Relaxed structures from a DFT study of Si(CH3)2 adsorbed on Ni(111)

They can include metastable forms and reference structures, such as a clean host or a free molecule. Learned potentials proposed many of the starting structures, and made any amorphous part.

A slab (C2H6Ni64Si, net moment 38.5 μB), relaxed in rev-vdW-DF2 with the first 32 atoms held:
73
Lattice="9.8909 0 0 -4.9455 8.5658 0 0 0 22.5" pbc="T T F"
Ni 0 0 6
Ni 2.473 0 6
Ni 4.946 0 6
Ni 7.418 0 6
Ni -1.236 2.141 6
Ni 1.236 2.141 6
Ni 3.709 2.141 6
Ni 6.182 2.141 6
Ni -2.473 4.283 6
Ni 0 4.283 6
Ni 2.473 4.283 6
Ni 4.946 4.283 6
Ni -3.709 6.424 6
Ni -1.236 6.424 6
Ni 1.236 6.424 6
Ni 3.709 6.424 6
Ni 0 1.428 8.019
Ni 2.473 1.428 8.019
Ni 4.946 1.428 8.019
Ni 7.418 1.428 8.019
Ni -1.236 3.569 8.019
Ni 1.236 3.569 8.019
Ni 3.709 3.569 8.019
Ni 6.182 3.569 8.019
Ni -2.473 5.71 8.019
Ni 0 5.71 8.019
Ni 2.473 5.71 8.019
Ni 4.946 5.71 8.019
Ni -3.709 7.852 8.019
Ni -1.236 7.852 8.019
Ni 1.236 7.852 8.019
Ni 3.709 7.852 8.019
Ni 1.235 0.712 10.035
Ni 3.716 0.711 10.033
Ni 6.188 0.71 10.031
Ni 8.654 0.714 10.029
Ni 4.956 2.849 10.035
Ni 0.005 2.852 10.03
Ni 2.477 2.852 10.033
Ni 7.425 2.851 10.031
Ni -1.23 4.992 10.032
Ni 1.241 4.994 10.038
Ni 3.714 4.995 10.033
Ni 6.188 4.993 10.033
Ni -2.468 7.136 10.032
Ni 0.008 7.135 10.032
Ni 2.478 7.135 10.03
Ni 4.946 7.14 10.035
Ni 0.001 -0.001 12.043
Ni 1.247 2.148 12.03
Ni 3.715 2.137 12.029
Ni 6.189 2.137 12.036
Ni -2.467 4.289 12.03
Ni 0.004 4.279 12.035
Ni 2.48 4.279 12.035
Ni 4.952 4.28 12.029
Ni -3.705 6.423 12.027
Ni -1.232 6.422 12.031
Ni 1.241 6.422 12.035
Ni 3.709 6.412 12.03
Ni -2.47 8.563 12.027
Ni -0.002 8.558 12.03
Ni -1.22 2.158 12.073
Ni 2.467 8.543 12.073
Si 8.082 1.044 13.927
H 5.956 2.271 14.597
H -4.618 8.378 14.57
C 9.378 0.297 15.09
C 6.8 1.784 15.109
H -0.109 1.096 15.734
H 3.943 8.113 15.734
H 6.401 0.981 15.752
H 7.295 2.53 15.753

A slab (C2H6Ni64Si, net moment 38.5 μB), relaxed in rev-vdW-DF2 with the first 32 atoms held:
73
Lattice="9.8909 0 0 -4.9455 8.5658 0 0 0 22.5" pbc="T T F"
Ni 0 0 6
Ni 2.473 0 6
Ni 4.946 0 6
Ni 7.418 0 6
Ni -1.236 2.141 6
Ni 1.236 2.141 6
Ni 3.709 2.141 6
Ni 6.182 2.141 6
Ni -2.473 4.283 6
Ni 0 4.283 6
Ni 2.473 4.283 6
Ni 4.946 4.283 6
Ni -3.709 6.424 6
Ni -1.236 6.424 6
Ni 1.236 6.424 6
Ni 3.709 6.424 6
Ni 0 1.428 8.019
Ni 2.473 1.428 8.019
Ni 4.946 1.428 8.019
Ni 7.418 1.428 8.019
Ni -1.236 3.569 8.019
Ni 1.236 3.569 8.019
Ni 3.709 3.569 8.019
Ni 6.182 3.569 8.019
Ni -2.473 5.71 8.019
Ni 0 5.71 8.019
Ni 2.473 5.71 8.019
Ni 4.946 5.71 8.019
Ni -3.709 7.852 8.019
Ni -1.236 7.852 8.019
Ni 1.236 7.852 8.019
Ni 3.709 7.852 8.019
Ni 1.24 0.711 10.033
Ni 3.719 0.708 10.035
Ni 6.187 0.71 10.031
Ni 8.659 0.711 10.031
Ni 0.004 2.853 10.038
Ni 2.477 2.853 10.033
Ni 4.951 2.852 10.033
Ni 7.424 2.85 10.032
Ni -1.229 4.994 10.032
Ni 1.241 4.994 10.031
Ni 3.71 4.999 10.035
Ni 6.186 4.994 10.032
Ni -2.467 7.135 10.033
Ni 0.006 7.135 10.031
Ni 2.472 7.138 10.029
Ni 4.944 7.137 10.035
Ni 0.009 0.006 12.03
Ni -1.232 2.138 12.035
Ni 1.243 2.138 12.034
Ni 3.715 2.139 12.029
Ni 6.187 2.148 12.031
Ni -2.469 4.281 12.031
Ni 0.005 4.281 12.035
Ni 2.472 4.272 12.03
Ni 4.949 4.282 12.028
Ni -3.707 6.422 12.028
Ni -1.24 6.417 12.031
Ni 3.71 6.424 12.041
Ni -2.468 8.562 12.029
Ni 0.007 8.562 12.038
Ni 7.434 0.017 12.073
Ni 1.23 6.403 12.073
Si 1.851 7.497 13.928
H 4.666 0.168 14.577
H 3.975 6.264 14.592
C 3.134 6.754 15.105
C 0.559 8.245 15.095
H 5.997 0.424 15.742
H 0.152 7.444 15.736
H 3.538 7.556 15.746
H 2.639 6.01 15.752

A slab (C2H6Ni64Si, net moment 38.5 μB), relaxed in rev-vdW-DF2 with the first 32 atoms held:
73
Lattice="9.8909 0 0 -4.9455 8.5658 0 0 0 22.5" pbc="T T F"
Ni 0 0 6
Ni 2.473 0 6
Ni 4.946 0 6
Ni 7.418 0 6
Ni -1.236 2.141 6
Ni 1.236 2.141 6
Ni 3.709 2.141 6
Ni 6.182 2.141 6
Ni -2.473 4.283 6
Ni 0 4.283 6
Ni 2.473 4.283 6
Ni 4.946 4.283 6
Ni -3.709 6.424 6
Ni -1.236 6.424 6
Ni 1.236 6.424 6
Ni 3.709 6.424 6
Ni 0 1.428 8.019
Ni 2.473 1.428 8.019
Ni 4.946 1.428 8.019
Ni 7.418 1.428 8.019
Ni -1.236 3.569 8.019
Ni 1.236 3.569 8.019
Ni 3.709 3.569 8.019
Ni 6.182 3.569 8.019
Ni -2.473 5.71 8.019
Ni 0 5.71 8.019
Ni 2.473 5.71 8.019
Ni 4.946 5.71 8.019
Ni -3.709 7.852 8.019
Ni -1.236 7.852 8.019
Ni 1.236 7.852 8.019
Ni 3.709 7.852 8.019
Ni 1.242 0.71 10.033
Ni 3.715 0.709 10.032
Ni 6.186 0.712 10.038
Ni 8.659 0.712 10.033
Ni 0.001 2.857 10.035
Ni 2.477 2.853 10.032
Ni 4.953 2.853 10.032
Ni 7.423 2.853 10.031
Ni -1.237 4.997 10.029
Ni 1.235 4.995 10.035
Ni 3.715 4.994 10.033
Ni 6.188 4.994 10.031
Ni -2.467 7.135 10.031
Ni 0.005 7.135 10.031
Ni 2.476 7.135 10.033
Ni 4.956 7.132 10.035
Ni 2.478 0.007 12.031
Ni 1.24 2.141 12.028
Ni 3.713 2.139 12.031
Ni 6.187 2.139 12.035
Ni 8.654 2.13 12.03
Ni 0.001 4.282 12.041
Ni 2.475 4.28 12.028
Ni 4.942 4.275 12.031
Ni -3.702 6.42 12.038
Ni 1.246 6.431 12.03
Ni 3.714 6.421 12.029
Ni -4.94 8.563 12.029
Ni 0.004 8.563 12.035
Ni 2.479 8.562 12.034
Ni 7.411 4.261 12.073
Ni -1.221 6.441 12.073
Si -1.857 5.355 13.928
H 0.271 4.126 14.592
H 5.901 6.587 14.575
C -0.572 4.613 15.105
C -3.149 6.102 15.094
H -1.067 3.866 15.749
H 6.338 5.302 15.738
H -0.172 5.414 15.749
H -2.658 6.851 15.738

A slab (C2H6Ni64Si, net moment 38.6 μB), relaxed in rev-vdW-DF2 with the first 32 atoms held:
73
Lattice="9.8909 0 0 -4.9455 8.5658 0 0 0 22.5" pbc="T T F"
Ni 0 0 6
Ni 2.473 0 6
Ni 4.946 0 6
Ni 7.418 0 6
Ni -1.236 2.141 6
Ni 1.236 2.141 6
Ni 3.709 2.141 6
Ni 6.182 2.141 6
Ni -2.473 4.283 6
Ni 0 4.283 6
Ni 2.473 4.283 6
Ni 4.946 4.283 6
Ni -3.709 6.424 6
Ni -1.236 6.424 6
Ni 1.236 6.424 6
Ni 3.709 6.424 6
Ni 0 1.428 8.019
Ni 2.473 1.428 8.019
Ni 4.946 1.428 8.019
Ni 7.418 1.428 8.019
Ni -1.236 3.569 8.019
Ni 1.236 3.569 8.019
Ni 3.709 3.569 8.019
Ni 6.182 3.569 8.019
Ni -2.473 5.71 8.019
Ni 0 5.71 8.019
Ni 2.473 5.71 8.019
Ni 4.946 5.71 8.019
Ni -3.709 7.852 8.019
Ni -1.236 7.852 8.019
Ni 1.236 7.852 8.019
Ni 3.709 7.852 8.019
Ni 1.243 0.713 10.032
Ni 3.714 0.713 10.031
Ni 6.187 0.712 10.031
Ni 8.659 0.713 10.031
Ni 4.95 2.846 10.028
Ni 0.005 2.852 10.037
Ni 2.477 2.852 10.031
Ni 7.423 2.852 10.031
Ni -1.233 4.993 10.033
Ni 1.242 4.993 10.032
Ni 3.715 4.988 10.035
Ni 6.184 4.987 10.036
Ni -2.467 7.137 10.033
Ni 0.005 7.142 10.036
Ni 2.477 7.136 10.033
Ni 4.951 7.134 10.033
Ni 4.951 0 12.039
Ni -1.232 2.137 12.034
Ni 1.242 2.138 12.035
Ni -2.457 4.279 12.03
Ni 0.005 4.282 12.034
Ni 2.467 4.279 12.029
Ni 4.951 4.276 12.041
Ni -3.704 6.418 12.029
Ni -1.232 6.422 12.03
Ni 1.243 6.422 12.029
Ni 3.716 6.418 12.028
Ni -4.94 8.56 12.031
Ni -2.475 8.558 12.03
Ni 2.487 8.558 12.03
Ni 3.694 2.137 12.073
Ni 6.209 2.137 12.074
Si 4.951 2.128 13.93
H 4.936 4.586 14.59
H 0.024 8.232 14.581
C 4.959 0.637 15.098
C 4.946 3.613 15.104
H 4.061 0.68 15.738
H 5.849 0.696 15.747
H 5.844 3.567 15.744
H 4.056 3.553 15.753
